Relaxed structures: I41/a CaZnF4(112) on Pnma YCuS2(100)

2 cells of CaZnF4(112) on 4 of YCuS2(100), with [1-10] along [011]; the film is strained by +4.1% and −3.8% in the plane and +0.0% along its normal. The learned potential PET-MAD placed the film on the substrate, for up to three pairs of terminations. DFT then relaxed up to 6 Å on each side of the interface, with the rest of the substrate held and the rest of the film rigid, and the same atoms of each slab alone.

The interface (24 Ca, 24 Cu, 96 F, 48 S, 24 Y and 24 Zn atoms), relaxed in r2SCAN+rVV10:
240
Lattice="3.9301 6.2292 0 -11.7902 6.2292 0 0 0 51.2" pbc="T T F"
S -8.839 4.713 6.832
S -4.909 4.713 6.832
S -0.979 4.713 6.832
S 2.951 4.713 6.832
Y -10.805 6.043 7.888
Y -6.875 6.043 7.888
Y -2.945 6.043 7.888
Y 0.985 6.043 7.888
Cu -4.9 3.857 8.936
Cu -0.97 3.857 8.936
Cu -8.83 10.087 8.936
Cu -4.9 10.087 8.936
S -0.983 1.51 9.039
S -8.843 7.739 9.039
S -4.913 7.739 9.039
S -0.983 7.739 9.039
S -6.875 4.642 10.149
S -2.945 4.642 10.149
S 0.985 4.642 10.149
S -6.875 10.871 10.149
Cu -2.947 2.311 10.163
Cu 0.983 2.311 10.163
Cu -6.877 8.54 10.163
Cu -2.947 8.54 10.163
Y -8.842 6.207 11.372
Y -4.912 6.207 11.372
Y -0.982 6.207 11.372
Y 2.948 6.207 11.372
S -10.808 7.721 12.305
S -6.878 7.72 12.305
S -2.948 7.72 12.305
S 0.982 7.72 12.305
S -4.913 4.606 13.536
S -0.983 4.606 13.536
S -8.843 10.835 13.536
S -4.913 10.835 13.536
Y -2.948 3.086 14.476
Y 0.982 3.086 14.476
Y -6.878 9.316 14.476
Y -2.948 9.316 14.476
Cu -8.843 5.463 15.652
Cu -4.913 5.463 15.652
Cu -0.982 5.463 15.652
Cu 2.948 5.463 15.652
S -0.983 1.57 15.756
S -8.843 7.799 15.756
S -4.913 7.799 15.756
S -0.982 7.799 15.756
S -6.878 4.659 16.784
S -2.948 4.659 16.784
S 0.983 4.659 16.784
S -6.878 10.888 16.784
Cu -10.808 6.995 16.888
Cu -6.878 6.995 16.888
Cu -2.948 6.995 16.888
Cu 0.983 6.995 16.888
Y -4.913 3.143 18.063
Y -0.982 3.143 18.063
Y -8.843 9.372 18.063
Y -4.913 9.372 18.063
S -2.948 1.623 19.004
S 0.983 1.623 19.004
S -6.878 7.852 19.004
S -2.948 7.852 19.004
S -8.843 4.738 20.234
S -4.913 4.738 20.234
S -0.983 4.738 20.234
S 2.948 4.738 20.234
Y 0.984 6.257 21.141
Y -10.788 6.261 21.197
Y -6.896 6.267 21.198
Y -2.951 6.253 21.165
Cu -1.008 3.871 22.339
Cu -8.815 9.995 22.306
Cu -4.902 10.111 22.348
Cu -4.933 3.874 22.352
S -4.905 7.768 22.401
S -1.031 1.541 22.453
S -0.933 7.774 22.464
S -8.858 7.684 22.625
S 0.995 4.661 23.383
Cu 0.914 2.357 23.519
S -2.943 4.623 23.484
S -6.914 4.673 23.499
Cu -6.869 8.617 23.494
Cu -2.942 8.556 23.505
S -6.791 10.945 23.531
Cu -2.951 2.307 23.742
Y -0.934 6.112 24.689
Y 2.96 6.095 24.653
Y -4.921 6.166 24.701
Y -8.73 6.09 25.197
S -2.892 7.609 25.594
S -6.749 7.831 25.635
S 0.87 1.517 25.664
S 1.056 7.631 25.926
F 2.63 4.691 26.177
F -0.77 4.818 26.358
F -5.436 4.962 26.42
F -4.529 10.534 26.69
F -8.953 6.654 27.426
Zn 0.408 2.209 27.743
Zn -3.477 2.201 27.97
F -3.492 4.134 28.02
Ca -3.399 8.695 28.004
F -7.274 10.576 28.026
Ca -7.65 8.369 28.162
Zn -9.425 4.98 28.307
Zn -5.158 5.35 28.302
Ca 2.464 5.262 28.264
Ca -1.644 5.455 28.256
F -1.335 7.73 28.32
F -9.751 9.266 28.502
F -3.707 6.576 28.568
F -0.84 3.304 28.758
F -0.005 0.637 28.884
F -6.54 6.601 28.933
F -6.154 3.917 29.108
F 0.531 5.946 29.154
F -5.261 9.336 29.194
F -3.267 2.327 29.967
F -9.181 5.755 30.034
F 2.887 4.839 30.446
F -1.912 5.316 30.449
F -7.815 8.444 30.398
F -3.189 8.157 30.557
F -4.971 5.407 30.812
F 0.808 2.269 30.952
Ca -5.241 3.176 31.148
Ca -1.3 3.205 31.136
Zn 0.679 6.408 31.074
Ca -11.159 6.276 31.168
Ca -7.175 6.378 31.173
Zn -3.35 6.357 31.202
Zn -9.303 9.345 31.227
Zn -5.05 9.435 31.197
F -1.551 0.968 31.513
F -7.407 4.201 31.606
F 0.397 4.668 31.895
F -0.744 7.362 31.96
F -5.513 7.742 31.959
F -6.518 10.47 31.955
F -3.204 3.926 32.315
F -9.1 7.041 32.315
F -3.173 6.621 33.084
F -9.068 9.735 33.084
F -0.886 2.781 33.447
F -5.695 3.173 33.42
F -6.781 5.896 33.447
F -11.59 6.288 33.42
F 1.024 6.424 33.905
F -4.871 9.539 33.905
Zn -1.221 1.057 34.248
Zn -7.116 4.172 34.248
Ca 0.794 4.189 34.225
Zn -3.081 4.253 34.213
Ca -5.101 7.303 34.225
Ca -1.166 7.349 34.24
Zn -8.976 7.368 34.213
Ca -7.061 10.463 34.24
F -1.399 5.114 34.561
F -7.294 8.228 34.561
F -3.423 2.531 35.021
F -4.507 5.246 35.044
F -9.318 5.646 35.021
F -10.402 8.361 35.044
F 2.797 4.908 35.38
F -3.098 8.023 35.38
F -1.101 1.373 36.15
F -6.996 4.488 36.15
F 0.307 4.155 36.485
F -0.779 6.878 36.512
F -5.588 7.269 36.485
F -6.674 9.992 36.512
F -2.799 4.292 36.97
F -8.694 7.406 36.97
Ca -3.029 2.056 37.29
Ca 0.906 2.102 37.305
Ca -8.924 5.17 37.29
Ca -4.989 5.216 37.305
Zn -1.115 5.154 37.314
Zn 2.921 5.235 37.279
Zn -7.01 8.268 37.314
Zn -2.974 8.35 37.279
F -5.222 2.981 37.626
F -11.117 6.096 37.626
F 1.495 6.228 38.109
F -3.316 6.628 38.086
F -4.401 9.342 38.109
F -9.211 9.742 38.086
F -1.026 2.775 38.446
F -6.921 5.89 38.446
F -0.994 5.47 39.215
F -6.889 8.584 39.215
F -3.503 2.021 39.519
F -9.398 5.136 39.519
F -4.625 4.751 39.566
F -10.52 7.866 39.566
F 3.207 5.298 40.04
F -2.688 8.412 40.04
Ca -2.904 6.173 40.304
Ca -8.799 9.288 40.304
Zn -4.902 3.006 40.398
Zn -0.94 3.093 40.363
Zn -10.797 6.12 40.398
Zn -6.835 6.207 40.363
Ca 1.006 6.2 40.389
Ca -4.889 9.314 40.389
F 0.761 3.954 40.75
F -5.134 7.068 40.75
F -1.3 1.36 41.145
F -2.408 4.113 41.097
F -7.195 4.475 41.145
F -8.303 7.228 41.097
F -0.814 7.045 41.545
F -6.709 10.159 41.545
F -4.798 3.587 42.226
F -10.693 6.701 42.226
F -3.216 6.31 42.517
F -9.111 9.425 42.517
F 1.372 5.693 42.779
F -4.523 8.807 42.779
F -0.788 3.217 42.886
F -6.684 6.332 42.886
Zn 0.986 3.869 43.238
Zn -4.909 6.984 43.238
Ca -0.839 0.963 43.392
Ca -6.734 4.077 43.392
Ca -2.853 4.231 43.388
Ca -8.748 7.345 43.388
Zn -0.769 7.229 43.512
Zn -6.665 10.344 43.512
F -2.985 1.943 43.881
F -8.88 5.057 43.881
F -1.096 5.476 44.183
F -6.991 8.59 44.183
F 1.102 2.195 44.323
F -4.793 5.309 44.323
F -2.026 8.438 44.286
F -7.922 11.552 44.286

The strained slab of I41/a CaZnF4(112) alone (24 Ca, 96 F and 24 Zn atoms), relaxed in r2SCAN+rVV10:
144
Lattice="3.9301 6.2292 0 -11.7902 6.2292 0 0 0 30.24" pbc="T T F"
F 0.591 4.07 6.586
F -5.301 7.183 6.587
F 1.771 7.172 6.605
F -4.123 10.285 6.605
F -3.099 3.891 6.726
F -8.99 7.003 6.724
F -1.197 7.434 7.025
F -7.092 10.549 7.024
Zn -3.411 2.138 7.397
Zn -9.305 5.251 7.396
Ca -1.339 5.149 7.505
Ca 2.544 5.3 7.493
Ca -7.234 8.262 7.503
Ca -3.351 8.414 7.494
Zn 0.712 2.399 7.676
Zn -5.182 5.511 7.675
F -3.401 6.165 7.986
F -9.296 9.28 7.981
F 0.32 0.574 8.114
F -5.575 3.687 8.116
F -0.991 3.061 8.374
F -6.884 6.176 8.374
F 0.609 5.806 8.659
F -5.287 8.921 8.659
F -3.387 2.323 9.357
F -9.282 5.438 9.356
F 2.996 4.902 9.74
F -2.9 8.018 9.742
F -1.793 5.262 9.789
F -7.69 8.376 9.787
F 0.945 2.309 10.125
F -4.95 5.423 10.128
Ca -5.2 3.176 10.505
Ca -11.094 6.291 10.504
Zn -3.251 6.289 10.532
Zn 0.713 6.376 10.494
Zn -9.146 9.404 10.533
Zn -5.182 9.491 10.494
Ca -1.281 3.207 10.589
Ca -7.176 6.322 10.589
F -1.501 0.97 10.852
F -7.396 4.085 10.852
F 0.447 4.622 11.314
F -5.449 7.737 11.314
F -0.7 7.346 11.369
F -6.596 10.461 11.369
F -3.197 3.903 11.674
F -9.092 7.018 11.674
F -3.165 6.597 12.444
F -9.061 9.712 12.444
F -0.879 2.758 12.806
F -5.688 3.15 12.779
F -6.774 5.873 12.806
F -11.583 6.264 12.779
F 1.032 6.401 13.264
F -4.863 9.515 13.264
Zn -1.214 1.034 13.608
Zn -7.109 4.149 13.608
Zn -3.074 4.23 13.573
Ca 0.801 4.165 13.584
Zn -8.969 7.345 13.573
Ca -5.094 7.28 13.584
Ca -1.159 7.326 13.599
Ca -7.054 10.44 13.599
F -1.392 5.09 13.92
F -7.287 8.205 13.92
F -3.416 2.508 14.38
F -4.5 5.223 14.403
F -9.311 5.623 14.38
F -10.395 8.337 14.403
F 2.805 4.885 14.74
F -3.09 7.999 14.74
F -1.094 1.35 15.509
F -6.989 4.465 15.509
F 0.314 4.131 15.844
F -5.581 7.246 15.844
F -0.772 6.855 15.871
F -6.667 9.969 15.871
F -2.792 4.268 16.329
F -8.687 7.383 16.329
Ca -3.022 2.032 16.649
Ca -8.917 5.147 16.649
Zn 2.928 5.212 16.638
Zn -2.967 8.326 16.638
Ca 0.913 2.078 16.664
Zn -1.107 5.13 16.673
Ca -4.982 5.193 16.664
Zn -7.002 8.245 16.673
F -5.215 2.958 16.985
F -11.11 6.072 16.985
F -3.309 6.605 17.445
F -9.204 9.719 17.445
F 1.502 6.205 17.468
F -4.394 9.319 17.468
F -1.019 2.752 17.805
F -6.914 5.867 17.805
F -0.987 5.446 18.574
F -6.882 8.561 18.574
F -3.496 1.998 18.878
F -4.618 4.728 18.925
F -9.391 5.112 18.878
F -10.513 7.842 18.925
F 3.214 5.274 19.399
F -2.681 8.389 19.399
Zn -0.933 3.07 19.723
Zn -6.828 6.184 19.723
Ca -2.897 6.15 19.663
Ca 1.013 6.176 19.748
Ca -8.792 9.265 19.663
Ca -4.882 9.291 19.748
Zn -4.895 2.983 19.757
Zn -10.79 6.097 19.757
F 0.768 3.93 20.109
F -5.127 7.045 20.109
F -1.293 1.337 20.504
F -2.401 4.09 20.456
F -7.188 4.452 20.504
F -8.296 7.204 20.456
F -0.806 7.021 20.904
F -6.701 10.136 20.904
F -4.791 3.563 21.585
F -10.686 6.678 21.585
F -3.209 6.287 21.876
F -9.104 9.402 21.876
F 1.379 5.669 22.139
F -4.516 8.784 22.139
F -0.781 3.194 22.245
F -6.676 6.309 22.245
Zn 0.994 3.846 22.597
Zn -4.901 6.96 22.597
Ca -2.846 4.207 22.747
Ca -8.741 7.322 22.747
Ca -0.832 0.94 22.752
Ca -6.727 4.054 22.752
Zn -0.762 7.206 22.871
Zn -6.657 10.321 22.871
F -2.978 1.919 23.24
F -8.873 5.034 23.24
F -1.089 5.452 23.542
F -6.984 8.567 23.542
F -2.019 8.414 23.645
F -7.914 11.529 23.645
F 1.109 2.171 23.682
F -4.786 5.286 23.682
